Relaxed structures: Fm-3m Ag(110) on Fm-3m Co2FeAl(110)

2 cells of Ag(110) on 1 of Co2FeAl(110), with [001] along [1-10]; the film is strained by −2.2% and −2.2% in the plane and +2.6% along its normal. The learned potential PET-MAD placed the film on the substrate, for up to three pairs of terminations. DFT then relaxed up to 6 Å on each side of the interface, with the rest of the substrate held and the rest of the film rigid, and the same atoms of each slab alone.

The interface (Ag16Al6Co12Fe6), relaxed in r2SCAN+rVV10:
40
Lattice="3.9907 0 0 0 5.6437 0 0 0 35.84" pbc="T T F"
Al 1.995 0 6.738
Co 0 1.411 6.738
Fe 1.995 2.822 6.738
Co 0 4.233 6.738
Fe 0 0 8.733
Co 1.995 1.411 8.733
Al 0 2.822 8.733
Co 1.995 4.233 8.733
Al 1.995 0 10.728
Co 0 1.411 10.728
Fe 1.995 2.822 10.728
Co 0 4.233 10.728
Fe 0 0 12.726
Co 1.996 1.414 12.718
Al 0 2.822 12.725
Co 1.996 4.23 12.718
Al 1.996 0 14.686
Co 0.001 1.416 14.739
Fe 1.996 2.822 14.72
Co 0.001 4.228 14.739
Co 1.996 1.405 16.647
Co 1.996 4.239 16.647
Fe 0.002 0 16.698
Al 0.002 2.822 16.803
Ag 2.005 0 18.845
Ag 2.006 2.822 18.859
Ag 0.011 1.408 20.273
Ag 0.011 4.235 20.273
Ag 2.007 2.82 21.769
Ag 2.007 5.642 21.77
Ag 0.012 1.409 23.243
Ag 0.012 4.231 23.243
Ag 2.007 2.819 24.729
Ag 2.007 5.641 24.729
Ag 0.01 1.41 26.198
Ag 0.01 4.232 26.198
Ag 2.003 2.817 27.717
Ag 2.003 5.639 27.717
Ag 0.006 1.406 29.105
Ag 0.006 4.228 29.105

The strained slab of Fm-3m Ag(110) alone (Ag16), relaxed in r2SCAN+rVV10:
16
Lattice="3.9907 0 0 0 5.6437 0 0 0 24" pbc="T T F"
Ag 2.008 2.819 6.881
Ag 2.007 5.64 6.88
Ag 0.014 1.407 8.27
Ag 0.014 4.229 8.273
Ag 2.011 2.816 9.794
Ag 2.011 5.639 9.793
Ag 0.017 1.406 11.261
Ag 0.017 4.228 11.259
Ag 2.012 2.817 12.744
Ag 2.012 5.639 12.744
Ag 0.015 1.408 14.212
Ag 0.015 4.23 14.212
Ag 2.008 2.815 15.731
Ag 2.008 5.637 15.731
Ag 0.011 1.404 17.12
Ag 0.011 4.226 17.12
